Relaxed structures from a DFT study of interstitial B at the basal ⟨a⟩ edge dislocation in Co (P63/mmc)

They can include metastable forms and reference structures, such as a clean host or a free molecule. Learned potentials proposed many of the starting structures, and made any amorphous part.

The defect in the dipole's cell (BCo744, net moment 1232.9 μB), relaxed in RPBE with the first 488 atoms held:
745
Lattice="39.1538 0 0 0.0682 24.4975 2.1788 0 0 8.7151" pbc="T T T"
Co 9.427 5.296 0.511
Co 12.111 5.293 0.528
Co 4.012 5.225 0.642
Co 6.728 5.303 0.561
Co 14.832 5.261 0.603
Co 19.924 0.987 0.742
Co 38.115 0.956 0.746
Co 1.569 1.085 0.725
Co 17.309 1.12 0.718
Co 4.181 1.202 0.7
Co 14.694 1.227 0.691
Co 6.795 1.272 0.68
Co 9.428 1.291 0.673
Co 12.07 1.279 0.676
Co 25.227 4.828 0.71
Co 32.853 4.818 0.712
Co 22.678 4.904 0.705
Co 35.397 4.888 0.71
Co 20.113 5.01 0.694
Co 37.952 4.985 0.704
Co 1.378 5.101 0.686
Co 17.511 5.135 0.667
Co 5.88 9.446 0.857
Co 10.704 9.447 0.927
Co 8.297 9.457 0.914
Co 13.114 9.45 0.887
Co 8.098 3.301 1.234
Co 10.758 3.294 1.22
Co 2.815 3.167 1.345
Co 16.056 3.208 1.316
Co 5.452 3.277 1.287
Co 13.414 3.287 1.257
Co 21.295 2.939 1.408
Co 36.756 2.914 1.421
Co 0.197 3.033 1.391
Co 18.688 3.068 1.37
Co 26.546 6.84 1.409
Co 29.05 6.818 1.407
Co 31.555 6.834 1.409
Co 24.046 6.899 1.417
Co 34.058 6.886 1.416
Co 21.556 6.989 1.432
Co 36.555 6.968 1.428
Co 39.034 7.077 1.449
Co 21.711 11.099 1.433
Co 36.426 11.074 1.426
Co 19.091 7.109 1.463
Co 2.326 7.209 1.496
Co 16.668 7.256 1.538
Co 19.27 11.233 1.478
Co 38.873 11.199 1.466
Co 2.159 11.333 1.507
Co 16.831 11.371 1.524
Co 38.774 15.333 1.453
Co 19.377 15.364 1.459
Co 2.073 15.455 1.482
Co 4.541 15.55 1.504
Co 16.923 15.485 1.489
Co 7.018 15.61 1.521
Co 9.498 15.634 1.53
Co 11.977 15.621 1.527
Co 14.454 15.571 1.511
Co 4.726 7.351 1.606
Co 4.603 11.448 1.552
Co 7.053 11.51 1.598
Co 9.497 11.519 1.625
Co 11.937 11.513 1.614
Co 14.385 11.471 1.573
Co 7.105 7.394 1.748
Co 14.284 7.38 1.679
Co 9.499 7.357 1.81
Co 11.901 7.366 1.789
Co 8.084 5.301 2.708
Co 10.768 5.293 2.689
Co 13.466 5.29 2.739
Co 2.685 5.163 2.847
Co 16.184 5.202 2.819
Co 5.364 5.279 2.782
Co 24.104 8.946 2.848
Co 26.58 8.887 2.831
Co 29.059 8.865 2.824
Co 31.539 8.88 2.83
Co 34.017 8.931 2.846
Co 0.264 1.021 2.915
Co 2.875 1.147 2.892
Co 18.617 1.054 2.909
Co 5.487 1.244 2.867
Co 16.001 1.18 2.883
Co 8.109 1.286 2.854
Co 10.75 1.288 2.852
Co 13.384 1.26 2.861
Co 34.124 4.849 2.89
Co 23.953 4.862 2.887
Co 36.673 4.933 2.886
Co 0.084 5.042 2.875
Co 21.398 4.954 2.88
Co 18.818 5.07 2.862
Co 21.639 9.041 2.872
Co 36.488 9.019 2.867
Co 38.945 9.135 2.894
Co 19.189 9.169 2.905
Co 2.234 9.27 2.934
Co 19.297 13.301 2.887
Co 38.848 13.268 2.879
Co 2.138 13.397 2.919
Co 16.854 13.429 2.932
Co 2 17.507 2.923
Co 17 17.535 2.927
Co 4.494 17.596 2.936
Co 14.507 17.618 2.94
Co 6.996 17.656 2.944
Co 9.501 17.681 2.947
Co 12.005 17.668 2.946
Co 1.774 21.559 2.94
Co 17.234 21.588 2.938
Co 4.356 21.657 2.92
Co 6.929 21.723 2.91
Co 12.077 21.736 2.91
Co 14.652 21.68 2.919
Co 9.502 21.751 2.907
Co 16.754 9.315 2.956
Co 4.665 9.403 2.997
Co 14.325 9.43 3.032
Co 4.591 13.5 2.958
Co 14.402 13.522 2.971
Co 7.047 13.562 2.987
Co 9.499 13.581 2.998
Co 11.949 13.57 2.994
Co 9.501 9.449 3.107
Co 7.091 9.462 3.068
Co 11.908 9.45 3.091
Co 6.774 3.299 3.437
Co 9.428 3.297 3.399
Co 12.088 3.293 3.412
Co 1.503 3.099 3.549
Co 17.375 3.14 3.523
Co 4.133 3.23 3.496
Co 14.736 3.26 3.465
Co 19.995 3.001 3.57
Co 38.051 2.971 3.586
Co 27.798 6.824 3.586
Co 30.302 6.821 3.586
Co 22.799 6.94 3.602
Co 25.295 6.865 3.591
Co 32.807 6.855 3.591
Co 35.308 6.923 3.6
Co 20.319 7.046 3.622
Co 37.798 7.02 3.615
Co 1.109 7.141 3.646
Co 22.936 11.042 3.591
Co 35.2 11.022 3.585
Co 37.65 11.134 3.625
Co 20.49 11.164 3.634
Co 0.845 15.397 3.647
Co 3.142 19.59 3.646
Co 15.861 19.616 3.647
Co 5.689 19.667 3.643
Co 8.231 19.712 3.642
Co 10.772 19.718 3.642
Co 13.314 19.685 3.644
Co 0.411 23.512 3.613
Co 18.601 23.545 3.607
Co 3.012 23.633 3.595
Co 5.606 23.722 3.579
Co 13.402 23.739 3.573
Co 15.998 23.662 3.589
Co 8.2 23.768 3.565
Co 10.802 23.773 3.561
Co 17.873 7.18 3.671
Co 3.531 7.281 3.721
Co 0.939 11.266 3.665
Co 18.051 11.304 3.68
Co 3.38 11.396 3.708
Co 15.61 11.429 3.727
Co 18.152 15.428 3.654
Co 3.305 15.506 3.672
Co 15.69 15.533 3.68
Co 5.779 15.585 3.692
Co 8.258 15.627 3.706
Co 10.738 15.632 3.709
Co 13.216 15.601 3.699
Co 0.583 19.487 3.654
Co 18.421 19.517 3.656
Co 15.473 7.331 3.782
Co 5.828 11.487 3.755
Co 8.277 11.519 3.794
Co 10.717 11.517 3.803
Co 13.16 11.499 3.775
Co 5.916 7.396 3.861
Co 13.095 7.382 3.925
Co 8.299 7.373 3.97
Co 10.701 7.354 3.988
Co 6.728 5.302 4.919
Co 9.427 5.296 4.868
Co 12.111 5.294 4.886
Co 14.694 1.227 5.049
Co 6.795 1.272 5.037
Co 9.428 1.291 5.031
Co 12.07 1.279 5.034
Co 1.378 5.101 5.043
Co 17.511 5.135 5.024
Co 4.011 5.226 4.999
Co 14.831 5.261 4.96
Co 25.342 8.911 5.017
Co 27.82 8.871 5.004
Co 30.299 8.868 5.004
Co 32.779 8.901 5.016
Co 22.87 8.989 5.038
Co 35.254 8.971 5.035
Co 20.517 13.23 5.044
Co 37.628 13.2 5.037
Co 19.924 0.987 5.099
Co 38.115 0.956 5.104
Co 1.569 1.085 5.083
Co 17.309 1.12 5.075
Co 4.181 1.202 5.058
Co 25.227 4.828 5.067
Co 32.853 4.818 5.07
Co 22.678 4.904 5.063
Co 35.397 4.888 5.068
Co 20.113 5.01 5.052
Co 37.952 4.985 5.061
Co 20.412 9.102 5.065
Co 37.719 9.074 5.058
Co 1.014 9.201 5.09
Co 17.97 9.241 5.106
Co 3.45 9.34 5.14
Co 0.915 13.334 5.078
Co 18.077 13.368 5.088
Co 3.363 13.453 5.117
Co 15.628 13.481 5.131
Co 0.76 17.452 5.092
Co 18.241 17.482 5.096
Co 3.245 17.555 5.109
Co 5.744 17.63 5.119
Co 13.257 17.647 5.123
Co 15.755 17.58 5.113
Co 8.248 17.673 5.125
Co 10.753 17.679 5.126
Co 0.477 21.499 5.134
Co 18.531 21.53 5.132
Co 3.067 21.612 5.108
Co 15.941 21.639 5.106
Co 5.642 21.695 5.093
Co 8.215 21.742 5.087
Co 10.789 21.749 5.087
Co 13.364 21.713 5.092
Co 5.88 9.446 5.214
Co 15.539 9.382 5.171
Co 13.114 9.45 5.245
Co 5.819 13.536 5.153
Co 8.274 13.576 5.174
Co 10.724 13.579 5.176
Co 13.175 13.552 5.164
Co 10.704 9.447 5.285
Co 8.297 9.457 5.272
Co 5.452 3.278 5.645
Co 8.099 3.301 5.591
Co 10.759 3.294 5.577
Co 13.414 3.287 5.615
Co 0.197 3.033 5.748
Co 18.688 3.068 5.727
Co 2.815 3.167 5.703
Co 16.056 3.208 5.674
Co 6.902 23.75 5.75
Co 9.5 23.775 5.739
Co 12.103 23.761 5.744
Co 21.295 2.939 5.766
Co 36.756 2.914 5.778
Co 26.546 6.84 5.767
Co 29.05 6.818 5.765
Co 31.555 6.834 5.767
Co 24.046 6.899 5.774
Co 34.058 6.886 5.774
Co 21.556 6.989 5.789
Co 36.555 6.968 5.786
Co 19.091 7.109 5.82
Co 39.034 7.077 5.806
Co 21.711 11.099 5.791
Co 36.426 11.074 5.784
Co 19.27 11.233 5.835
Co 38.873 11.199 5.823
Co 38.774 15.333 5.81
Co 19.377 15.364 5.816
Co 2.073 15.455 5.839
Co 16.923 15.485 5.847
Co 1.865 19.542 5.828
Co 4.416 19.633 5.823
Co 17.138 19.57 5.829
Co 6.96 19.694 5.821
Co 9.501 19.72 5.82
Co 12.043 19.706 5.822
Co 14.587 19.655 5.824
Co 1.712 23.575 5.783
Co 17.298 23.608 5.777
Co 4.309 23.683 5.766
Co 14.7 23.706 5.76
Co 2.326 7.209 5.854
Co 16.668 7.256 5.895
Co 2.159 11.333 5.865
Co 4.603 11.448 5.91
Co 16.831 11.371 5.882
Co 14.385 11.471 5.93
Co 4.541 15.55 5.861
Co 7.018 15.61 5.879
Co 9.498 15.634 5.888
Co 11.977 15.621 5.884
Co 14.454 15.571 5.869
Co 4.726 7.352 5.964
Co 14.284 7.38 6.036
Co 7.053 11.51 5.956
Co 9.497 11.519 5.982
Co 11.937 11.513 5.972
Co 7.105 7.393 6.106
Co 11.901 7.366 6.147
Co 9.498 7.357 6.167
Co 10.768 5.293 7.047
Co 5.364 5.28 7.14
Co 8.084 5.301 7.065
Co 13.467 5.29 7.097
Co 2.875 1.147 7.249
Co 5.487 1.244 7.225
Co 16.001 1.18 7.24
Co 8.109 1.286 7.211
Co 10.75 1.288 7.21
Co 13.385 1.26 7.218
Co 34.124 4.849 7.248
Co 23.953 4.862 7.244
Co 36.673 4.933 7.244
Co 0.084 5.042 7.233
Co 21.398 4.954 7.237
Co 18.818 5.07 7.22
Co 2.685 5.163 7.205
Co 16.184 5.202 7.176
Co 24.104 8.946 7.205
Co 26.58 8.887 7.188
Co 29.059 8.865 7.181
Co 31.539 8.88 7.188
Co 34.017 8.931 7.204
Co 21.639 9.041 7.229
Co 36.488 9.019 7.225
Co 19.297 13.3 7.245
Co 38.848 13.268 7.237
Co 0.264 1.021 7.273
Co 18.617 1.054 7.266
Co 38.945 9.135 7.252
Co 19.189 9.169 7.262
Co 2.234 9.27 7.291
Co 16.754 9.314 7.314
Co 2.138 13.397 7.276
Co 16.854 13.429 7.289
Co 4.591 13.5 7.315
Co 14.402 13.522 7.328
Co 7.047 13.562 7.345
Co 2 17.507 7.28
Co 17.001 17.535 7.285
Co 4.494 17.596 7.293
Co 14.507 17.618 7.297
Co 6.996 17.656 7.302
Co 9.501 17.681 7.305
Co 12.005 17.668 7.304
Co 1.774 21.558 7.298
Co 17.234 21.588 7.296
Co 4.356 21.658 7.278
Co 6.929 21.723 7.268
Co 12.077 21.736 7.267
Co 14.652 21.68 7.276
Co 9.502 21.751 7.265
Co 4.665 9.403 7.354
Co 14.325 9.43 7.389
Co 7.091 9.461 7.426
Co 11.908 9.45 7.449
Co 9.499 13.581 7.356
Co 11.949 13.57 7.351
Co 9.501 9.449 7.464
Co 6.773 3.299 7.794
Co 9.428 3.296 7.756
Co 12.088 3.293 7.769
Co 14.736 3.26 7.823
Co 19.995 3.001 7.927
Co 38.051 2.971 7.944
Co 1.503 3.099 7.906
Co 17.375 3.14 7.881
Co 4.133 3.23 7.853
Co 27.798 6.824 7.944
Co 30.302 6.821 7.944
Co 25.295 6.865 7.948
Co 32.807 6.855 7.948
Co 22.936 11.042 7.948
Co 35.2 11.022 7.943
Co 5.605 23.722 7.937
Co 13.402 23.739 7.93
Co 15.998 23.662 7.947
Co 8.2 23.768 7.922
Co 10.802 23.773 7.919
Co 22.799 6.94 7.959
Co 35.308 6.923 7.958
Co 20.319 7.046 7.98
Co 37.798 7.02 7.973
Co 1.109 7.141 8.003
Co 17.873 7.18 8.028
Co 37.65 11.134 7.982
Co 20.49 11.164 7.992
Co 0.939 11.266 8.022
Co 18.051 11.304 8.037
Co 0.845 15.397 8.005
Co 18.152 15.428 8.011
Co 3.305 15.506 8.03
Co 15.69 15.532 8.037
Co 5.779 15.585 8.049
Co 0.583 19.487 8.012
Co 18.421 19.517 8.013
Co 3.142 19.59 8.003
Co 15.861 19.616 8.005
Co 5.689 19.667 8
Co 8.231 19.712 7.999
Co 10.772 19.718 8
Co 13.314 19.685 8.001
Co 0.411 23.512 7.971
Co 18.601 23.545 7.965
Co 3.012 23.633 7.953
Co 3.531 7.281 8.078
Co 15.473 7.33 8.139
Co 3.38 11.396 8.066
Co 15.61 11.429 8.085
Co 5.828 11.487 8.112
Co 13.16 11.5 8.132
Co 8.258 15.627 8.063
Co 10.738 15.632 8.067
Co 13.216 15.601 8.056
Co 5.916 7.397 8.218
Co 8.276 11.519 8.152
Co 10.717 11.517 8.16
Co 8.298 7.372 8.327
Co 10.701 7.354 8.346
Co 13.095 7.382 8.282
Co 25.342 8.911 9.374
Co 27.82 8.871 9.362
Co 30.299 8.868 9.361
Co 32.779 8.901 9.373
Co 22.87 8.989 9.395
Co 35.254 8.971 9.392
Co 20.412 9.102 9.423
Co 37.719 9.074 9.416
Co 1.014 9.201 9.448
Co 20.517 13.23 9.401
Co 37.628 13.2 9.395
Co 0.915 13.334 9.435
Co 18.077 13.368 9.446
Co 0.76 17.452 9.449
Co 5.642 21.695 9.45
Co 8.215 21.742 9.444
Co 10.789 21.749 9.444
Co 13.364 21.713 9.449
Co 17.97 9.241 9.464
Co 3.45 9.34 9.498
Co 15.539 9.382 9.529
Co 3.363 13.453 9.475
Co 5.819 13.536 9.511
Co 15.628 13.481 9.489
Co 8.274 13.576 9.531
Co 10.724 13.579 9.534
Co 13.175 13.551 9.521
Co 18.241 17.482 9.453
Co 3.245 17.555 9.466
Co 5.744 17.63 9.477
Co 13.257 17.647 9.48
Co 15.755 17.58 9.471
Co 8.248 17.673 9.482
Co 10.753 17.679 9.484
Co 0.477 21.499 9.492
Co 18.531 21.53 9.49
Co 3.066 21.612 9.465
Co 15.941 21.639 9.463
Co 1.712 23.575 10.14
Co 17.298 23.608 10.134
Co 4.309 23.683 10.124
Co 6.902 23.75 10.108
Co 14.7 23.706 10.117
Co 9.5 23.776 10.097
Co 12.103 23.761 10.102
Co 1.865 19.542 10.185
Co 4.416 19.632 10.18
Co 17.138 19.57 10.187
Co 6.96 19.694 10.178
Co 9.501 19.72 10.178
Co 12.043 19.706 10.179
Co 14.587 19.655 10.181
Co 27.771 4.78 0.709
Co 30.31 4.777 0.71
Co 27.728 0.708 0.781
Co 30.323 0.704 0.781
Co 25.131 0.767 0.771
Co 32.918 0.754 0.772
Co 35.515 0.845 0.759
Co 22.53 0.867 0.756
Co 29.031 2.734 1.44
Co 23.885 2.837 1.427
Co 26.462 2.764 1.436
Co 31.601 2.757 1.439
Co 34.174 2.821 1.433
Co 26.614 10.935 1.371
Co 29.065 10.91 1.364
Co 31.518 10.927 1.37
Co 24.159 10.994 1.396
Co 33.974 10.979 1.393
Co 24.248 15.107 1.366
Co 33.901 15.09 1.363
Co 21.818 15.227 1.423
Co 36.333 15.201 1.418
B 29.082 19.736 2.192
Co 29.077 17.309 2.523
Co 26.699 17.009 2.648
Co 31.456 17.001 2.647
Co 29.07 12.953 2.743
Co 24.177 13.045 2.803
Co 26.63 12.981 2.769
Co 31.511 12.972 2.768
Co 33.965 13.028 2.8
Co 36.406 13.139 2.841
Co 21.737 13.164 2.846
Co 33.836 17.138 2.759
Co 24.32 17.157 2.762
Co 26.425 0.734 2.949
Co 31.625 0.726 2.95
Co 23.827 0.814 2.939
Co 34.22 0.797 2.941
Co 21.226 0.927 2.927
Co 36.816 0.901 2.93
Co 26.5 4.799 2.887
Co 29.041 4.773 2.887
Co 31.58 4.792 2.889
Co 21.919 17.29 2.857
Co 36.236 17.264 2.854
Co 19.476 17.42 2.904
Co 38.679 17.39 2.9
Co 29.026 0.701 2.958
Co 25.079 21.208 3.048
Co 33.087 21.193 3.049
Co 22.434 21.336 2.993
Co 35.73 21.312 2.994
Co 38.339 21.44 2.962
Co 19.824 21.47 2.961
Co 27.745 21.131 3.076
Co 30.422 21.126 3.078
Co 27.84 10.916 3.546
Co 30.291 10.912 3.545
Co 25.453 15.026 3.514
Co 27.885 15.03 3.461
Co 30.263 15.026 3.46
Co 32.696 15.013 3.511
Co 27.746 2.744 3.618
Co 30.317 2.74 3.62
Co 25.173 2.798 3.611
Co 32.887 2.787 3.615
Co 22.592 2.886 3.597
Co 35.463 2.867 3.606
Co 32.746 10.947 3.558
Co 25.386 10.958 3.561
Co 35.116 15.14 3.573
Co 23.034 15.162 3.577
Co 20.6 15.297 3.622
Co 37.551 15.268 3.616
Co 23.824 23.292 3.639
Co 34.348 23.273 3.643
Co 21.208 23.418 3.623
Co 36.961 23.39 3.628
Co 23.597 19.277 3.716
Co 34.56 19.256 3.716
Co 20.984 19.4 3.672
Co 37.174 19.372 3.671
Co 26.454 23.188 3.654
Co 29.088 23.156 3.667
Co 31.72 23.179 3.656
Co 26.292 19.144 3.819
Co 31.865 19.134 3.82
Co 29.08 19.143 4.06
Co 27.878 17.1 4.764
Co 30.277 17.097 4.764
Co 27.85 12.969 4.93
Co 30.29 12.965 4.929
Co 25.496 17.063 4.872
Co 32.66 17.051 4.868
Co 25.401 12.998 4.967
Co 32.74 12.985 4.966
Co 22.956 13.1 5.004
Co 35.186 13.078 5
Co 23.121 17.219 4.998
Co 35.035 17.196 4.995
Co 27.723 0.72 5.136
Co 30.327 0.716 5.137
Co 25.124 0.774 5.121
Co 32.925 0.761 5.123
Co 35.519 0.848 5.113
Co 22.526 0.87 5.11
Co 27.77 4.781 5.066
Co 30.31 4.778 5.067
Co 37.454 17.327 5.061
Co 20.702 17.356 5.064
Co 23.75 21.272 5.196
Co 34.415 21.252 5.197
Co 21.125 21.405 5.153
Co 37.038 21.377 5.155
Co 26.407 21.174 5.252
Co 29.084 21.203 5.331
Co 31.759 21.165 5.252
Co 29.074 15.031 5.639
Co 26.614 10.934 5.73
Co 29.065 10.908 5.722
Co 31.517 10.926 5.729
Co 26.666 15.018 5.663
Co 31.483 15.01 5.661
Co 24.24 15.085 5.73
Co 33.909 15.067 5.727
Co 29.031 2.738 5.8
Co 23.883 2.84 5.784
Co 26.458 2.768 5.795
Co 31.604 2.76 5.798
Co 34.176 2.824 5.791
Co 24.158 10.994 5.755
Co 33.975 10.978 5.752
Co 21.815 15.227 5.781
Co 36.335 15.2 5.776
Co 38.462 19.429 5.838
Co 19.696 19.459 5.839
Co 25.132 23.248 5.82
Co 27.754 23.196 5.842
Co 30.421 23.191 5.842
Co 33.042 23.234 5.823
Co 35.657 23.333 5.812
Co 22.513 23.356 5.807
Co 19.902 23.485 5.793
Co 38.265 23.453 5.798
Co 24.934 19.208 5.906
Co 33.223 19.192 5.908
Co 22.28 19.34 5.862
Co 35.878 19.315 5.862
Co 27.7 19.187 6.058
Co 30.458 19.182 6.058
Co 29.078 17.141 6.926
Co 26.689 17.096 6.966
Co 31.466 17.088 6.964
Co 26.626 12.982 7.127
Co 29.07 12.956 7.101
Co 31.514 12.974 7.126
Co 24.319 17.146 7.123
Co 33.836 17.128 7.12
Co 26.5 4.798 7.246
Co 29.04 4.773 7.246
Co 31.58 4.792 7.247
Co 24.18 13.047 7.166
Co 33.962 13.03 7.163
Co 36.405 13.138 7.199
Co 21.738 13.163 7.203
Co 21.919 17.29 7.217
Co 36.237 17.264 7.213
Co 26.424 0.736 7.31
Co 29.025 0.701 7.318
Co 31.626 0.727 7.311
Co 23.825 0.82 7.296
Co 34.222 0.803 7.298
Co 21.225 0.93 7.284
Co 36.817 0.903 7.288
Co 19.477 17.42 7.261
Co 38.678 17.39 7.258
Co 22.428 21.342 7.348
Co 35.736 21.318 7.349
Co 38.34 21.442 7.319
Co 19.823 21.472 7.317
Co 25.054 21.23 7.391
Co 33.111 21.215 7.391
Co 27.727 21.183 7.471
Co 30.44 21.179 7.471
Co 27.875 15.024 7.815
Co 30.274 15.02 7.814
Co 27.839 10.918 7.904
Co 30.291 10.915 7.903
Co 32.745 10.946 7.916
Co 25.387 10.957 7.918
Co 32.691 15.046 7.872
Co 25.458 15.059 7.874
Co 35.119 15.136 7.932
Co 23.031 15.158 7.936
Co 27.746 2.743 7.977
Co 30.316 2.739 7.978
Co 25.172 2.798 7.971
Co 32.888 2.786 7.975
Co 22.591 2.887 7.956
Co 35.465 2.867 7.965
Co 20.599 15.296 7.98
Co 37.552 15.267 7.974
Co 20.984 19.401 8.026
Co 37.174 19.373 8.026
Co 26.433 23.223 8.006
Co 29.087 23.193 8.006
Co 31.742 23.214 8.008
Co 23.817 23.306 7.994
Co 34.356 23.287 7.998
Co 21.207 23.421 7.98
Co 36.962 23.393 7.985
Co 26.262 19.206 8.1
Co 31.895 19.197 8.101
Co 23.591 19.279 8.056
Co 34.566 19.258 8.056
Co 29.078 19.164 8.278
Co 27.885 17.081 9.102
Co 30.269 17.077 9.101
Co 25.517 17.137 9.239
Co 32.638 17.125 9.236
Co 25.4 13.004 9.322
Co 27.855 12.976 9.289
Co 30.284 12.972 9.288
Co 32.741 12.991 9.32
Co 22.957 13.102 9.363
Co 35.186 13.081 9.36
Co 23.126 17.22 9.355
Co 35.03 17.199 9.351
Co 37.453 17.328 9.418
Co 20.703 17.357 9.421
Co 23.727 21.292 9.545
Co 34.438 21.272 9.546
Co 21.119 21.41 9.509
Co 37.044 21.382 9.511
Co 26.346 21.227 9.59
Co 29.083 21.225 9.583
Co 31.821 21.217 9.59
Co 26.663 15.01 10.011
Co 31.485 15.002 10.009
Co 29.074 15.067 10.009
Co 22.262 19.343 10.218
Co 35.896 19.318 10.218
Co 38.464 19.429 10.197
Co 19.694 19.459 10.198
Co 27.747 23.186 10.194
Co 30.427 23.181 10.195
Co 33.058 23.245 10.192
Co 25.115 23.26 10.189
Co 35.665 23.34 10.174
Co 22.506 23.363 10.169
Co 19.901 23.486 10.151
Co 38.266 23.454 10.157
Co 27.334 19.104 10.287
Co 30.828 19.099 10.289
Co 24.839 19.241 10.265
Co 33.319 19.225 10.265
